Relaxed crystal structures

CoGa2Se3 (P63/mmc), relaxed in r2SCAN+rVV10:
{"group": "P6_3/mmc", "cell": {"a": 3.757, "c": 20.975}, "sites": [["Co", "2c", "1/3", "2/3", 0.25], ["Ga", "4f", "1/3", "2/3", 0.1337], ["Se", "2d", "1/3", "2/3", 0.75], ["Se", "4f", "1/3", "2/3", 0.5768]]}

CoGa2Se3 (P-3m1), relaxed in r2SCAN+rVV10:
{"group": "P-3m1", "cell": {"a": 3.779, "c": 22.601}, "sites": [["Co", "2d", "1/3", "2/3", 0.0345], ["Se", "2d", "2/3", "1/3", 0.0727], ["Se", "2d", "1/3", "2/3", 0.2178], ["Ga", "2d", "2/3", "1/3", 0.2686], ["Ga", "2d", "2/3", "1/3", 0.3763], ["Se", "2d", "1/3", "2/3", 0.427]]}

CoGa2Se3 (P3m1), relaxed in r2SCAN+rVV10:
{"group": "P3m1", "cell": {"a": 3.836, "c": 10.899}, "sites": [["Se", "1a", 0, 0, 0], ["Ga", "1b", "1/3", "2/3", 0.1068], ["Co", "1b", "1/3", "2/3", 0.328], ["Se", "1a", 0, 0, 0.4007], ["Ga", "1a", 0, 0, 0.6195], ["Se", "1c", "2/3", "1/3", 0.717]]}

CoGa2Se3 (P21/m), relaxed in r2SCAN+rVV10:
{"group": "P2_1/m", "cell": {"a": 10.409, "b": 3.75, "c": 8.277, "beta": 115.89}, "sites": [["Ga", "2e", 0.9073, 0.75, 0.147], ["Ga", "2e", 0.803, 0.75, 0.8227], ["Se", "2e", 0.0446, 0.25, 0.3358], ["Se", "2e", 0.6759, 0.75, 0.182], ["Se", "2e", 0.6373, 0.25, 0.7154], ["Co", "2e", 0.5916, 0.25, 0.9801]]}

CoGa2Se3 (Pm), relaxed in r2SCAN+rVV10:
{"group": "Pm", "cell": {"a": 5.566, "b": 3.856, "c": 75.277, "beta": 90.98}, "sites": [["Ga", "1a", 0, 0, 0], ["Se", "1b", 0.3762, 0.5, -0.0004], ["Se", "1a", 0.8177, 0, 0.0274], ["Ga", "1a", 0.0958, 0, 0.0509], ["Se", "1b", 0.3681, 0.5, 0.0501], ["Ga", "1b", 0.5999, 0.5, 0.078], ["Se", "1a", 0.8745, 0, 0.0786], ["Se", "1b", 0.3477, 0.5, 0.1025], ["Ga", "1b", 0.6087, 0.5, 0.1272], ["Se", "1a", 0.8835, 0, 0.127], ["Ga", "1a", 0.1151, 0, 0.1548], ["Se", "1b", 0.39, 0.5, 0.155], ["Se", "1a", 0.865, 0, 0.1794], ["Ga", "1a", 0.1269, 0, 0.204], ["Se", "1b", 0.4016, 0.5, 0.2037], ["Ga", "1b", 0.6333, 0.5, 0.2315], ["Se", "1a", 0.9081, 0, 0.2317], ["Se", "1b", 0.3829, 0.5, 0.2561], ["Ga", "1b", 0.6446, 0.5, 0.2807], ["Se", "1a", 0.9193, 0, 0.2805], ["Ga", "1a", 0.151, 0, 0.3082], ["Se", "1b", 0.4258, 0.5, 0.3085], ["Se", "1a", 0.9007, 0, 0.3328], ["Ga", "1a", 0.1624, 0, 0.3574], ["Se", "1b", 0.4371, 0.5, 0.3572], ["Ga", "1b", 0.6688, 0.5, 0.385], ["Se", "1a", 0.9436, 0, 0.3852], ["Se", "1b", 0.4184, 0.5, 0.4096], ["Ga", "1b", 0.6802, 0.5, 0.4341], ["Se", "1a", 0.9549, 0, 0.4339], ["Ga", "1a", 0.1865, 0, 0.4617], ["Se", "1b", 0.4613, 0.5, 0.4619], ["Se", "1a", 0.9362, 0, 0.4863], ["Ga", "1a", 0.1979, 0, 0.5109], ["Se", "1b", 0.4726, 0.5, 0.5106], ["Ga", "1b", 0.7043, 0.5, 0.5384], ["Se", "1a", 0.9791, 0, 0.5387], ["Se", "1b", 0.4539, 0.5, 0.563], ["Ga", "1b", 0.7156, 0.5, 0.5876], ["Se", "1a", 0.9903, 0, 0.5874], ["Ga", "1a", 0.222, 0, 0.6152], ["Se", "1b", 0.4968, 0.5, 0.6154], ["Se", "1a", 0.9716, 0, 0.6397], ["Ga", "1a", 0.2334, 0, 0.6643], ["Se", "1b", 0.5081, 0.5, 0.6641], ["Ga", "1b", 0.7397, 0.5, 0.6919], ["Se", "1a", 1.0145, 0, 0.6921], ["Se", "1b", 0.4893, 0.5, 0.7165], ["Ga", "1b", 0.7509, 0.5, 0.741], ["Se", "1a", 1.0256, 0, 0.7409], ["Ga", "1a", 0.2572, 0, 0.7687], ["Se", "1b", 0.5321, 0.5, 0.7688], ["Se", "1a", 1.0073, 0, 0.7933], ["Ga", "1a", 0.2704, 0, 0.8178], ["Se", "1b", 0.5448, 0.5, 0.8174], ["Ga", "1b", 0.7784, 0.5, 0.8451], ["Se", "1a", 1.0515, 0, 0.8457], ["Se", "1b", 0.5133, 0.5, 0.8688], ["Ga", "1b", 0.7144, 0.5, 0.896], ["Se", "1a", 0.0753, 0, 0.8948], ["Co", "1a", 0.3174, 0, 0.9208], ["Co", "1a", 0.8014, 0, 0.9213], ["Co", "1b", 0.0596, 0.5, 0.9191], ["Co", "1b", 0.5536, 0.5, 0.9241], ["Co", "1a", 0.0759, 0, 0.9468], ["Co", "1a", 0.5561, 0, 0.9476], ["Co", "1b", 0.2957, 0.5, 0.9484], ["Co", "1b", 0.8351, 0.5, 0.9475], ["Co", "1a", 0.3242, 0, 0.9754], ["Co", "1a", 0.8255, 0, 0.9716], ["Co", "1b", 0.0564, 0.5, 0.9766], ["Co", "1b", 0.5777, 0.5, 0.9722]]}

CoGa2Se3 (C2/m), relaxed in r2SCAN+rVV10:
{"group": "C2/m", "cell": {"a": 6.689, "b": 3.843, "c": 20.075, "beta": 91.5}, "sites": [["Co", "4i", 0.1953, 0, 0.4564], ["Ga", "4i", 0.1932, 0, 0.3314], ["Ga", "4i", 0.4948, 0, 0.9396], ["Se", "4i", 0.1445, 0, 0.5734], ["Se", "4i", 0.1765, 0, 0.1156], ["Se", "4i", 0.4792, 0, 0.7241]]}

CoGa2Se3 (C2/m), relaxed in r2SCAN+rVV10:
{"group": "C2/m", "cell": {"a": 6.887, "b": 4.028, "c": 18.961, "beta": 91.43}, "sites": [["Co", "4i", 0.1987, 0, 0.4519], ["Ga", "4i", 0.2097, 0, 0.3238], ["Ga", "4i", 0.4897, 0, 0.8686], ["Se", "4i", 0.1413, 0, 0.5774], ["Se", "4i", 0.1726, 0, 0.0811], ["Se", "4i", 0.4627, 0, 0.7414]]}

CoGa2Se3 (P-1), relaxed in r2SCAN+rVV10:
{"group": "P-1", "cell": {"a": 3.73, "b": 6.674, "c": 22.154, "alpha": 91.29, "beta": 90.96, "gamma": 90.01}, "sites": [["Co", "2i", 0.2388, 0.1247, 0.0051], ["Co", "2i", 0.2386, 0.6259, 0.0036], ["Ga", "2i", 0.226, 0.5659, 0.2645], ["Ga", "2i", 0.2372, 0.5728, 0.3743], ["Ga", "2i", 0.2624, 0.9302, 0.6261], ["Ga", "2i", 0.273, 0.9389, 0.7361], ["Se", "2i", 0.2219, 0.8899, 0.2115], ["Se", "2i", 0.2428, 0.9062, 0.4261], ["Se", "2i", 0.2577, 0.595, 0.5749], ["Se", "2i", 0.2654, 0.3671, 0.9313], ["Se", "2i", 0.2647, 0.8727, 0.9306], ["Se", "2i", 0.2792, 0.6101, 0.786]]}

CoGa2Se3 (P-3m1), relaxed in r2SCAN+rVV10:
{"group": "P-3m1", "cell": {"a": 3.731, "c": 128.966}, "sites": [["Co", "2d", "1/3", "2/3", 0.0047], ["Se", "2d", "2/3", "1/3", 0.0139], ["Co", "2d", "1/3", "2/3", 0.025], ["Se", "2c", 0, 0, 0.0348], ["Co", "2d", "1/3", "2/3", 0.0446], ["Se", "2d", "2/3", "1/3", 0.0548], ["Co", "2d", "1/3", "2/3", 0.0648], ["Se", "2c", 0, 0, 0.0745], ["Co", "2d", "1/3", "2/3", 0.0845], ["Se", "2d", "2/3", "1/3", 0.0951], ["Co", "2d", "1/3", "2/3", 0.1043], ["Se", "2c", 0, 0, 0.1133], ["Se", "2d", "1/3", "2/3", 0.1369], ["Ga", "2d", "2/3", "1/3", 0.1459], ["Ga", "2d", "2/3", "1/3", 0.1647], ["Se", "2d", "1/3", "2/3", 0.1738], ["Se", "2d", "2/3", "1/3", 0.1994], ["Ga", "2d", "1/3", "2/3", 0.2085], ["Ga", "2d", "1/3", "2/3", 0.2273], ["Se", "2d", "2/3", "1/3", 0.2364], ["Se", "2d", "1/3", "2/3", 0.2621], ["Ga", "2d", "2/3", "1/3", 0.2712], ["Ga", "2d", "2/3", "1/3", 0.29], ["Se", "2d", "1/3", "2/3", 0.2991], ["Se", "2d", "2/3", "1/3", 0.3248], ["Ga", "2d", "1/3", "2/3", 0.3339], ["Ga", "2d", "1/3", "2/3", 0.3527], ["Se", "2d", "2/3", "1/3", 0.3618], ["Se", "2d", "1/3", "2/3", 0.3875], ["Ga", "2d", "2/3", "1/3", 0.3965], ["Ga", "2d", "2/3", "1/3", 0.4154], ["Se", "2d", "1/3", "2/3", 0.4245], ["Se", "2d", "2/3", "1/3", 0.4502], ["Ga", "2d", "1/3", "2/3", 0.4592], ["Ga", "2d", "1/3", "2/3", 0.4781], ["Se", "2d", "2/3", "1/3", 0.4871]]}

CoGa2Se3 (R-3m), relaxed in r2SCAN+rVV10:
{"group": "R-3m", "cell": {"a": 3.78, "c": 66.865}, "sites": [["Co", "6c", 0, 0, 0.1783], ["Ga", "6c", 0, 0, 0.2551], ["Ga", "6c", 0, 0, 0.2915], ["Se", "6c", 0, 0, 0.1422], ["Se", "6c", 0, 0, 0.358], ["Se", "6c", 0, 0, 0.4287]]}
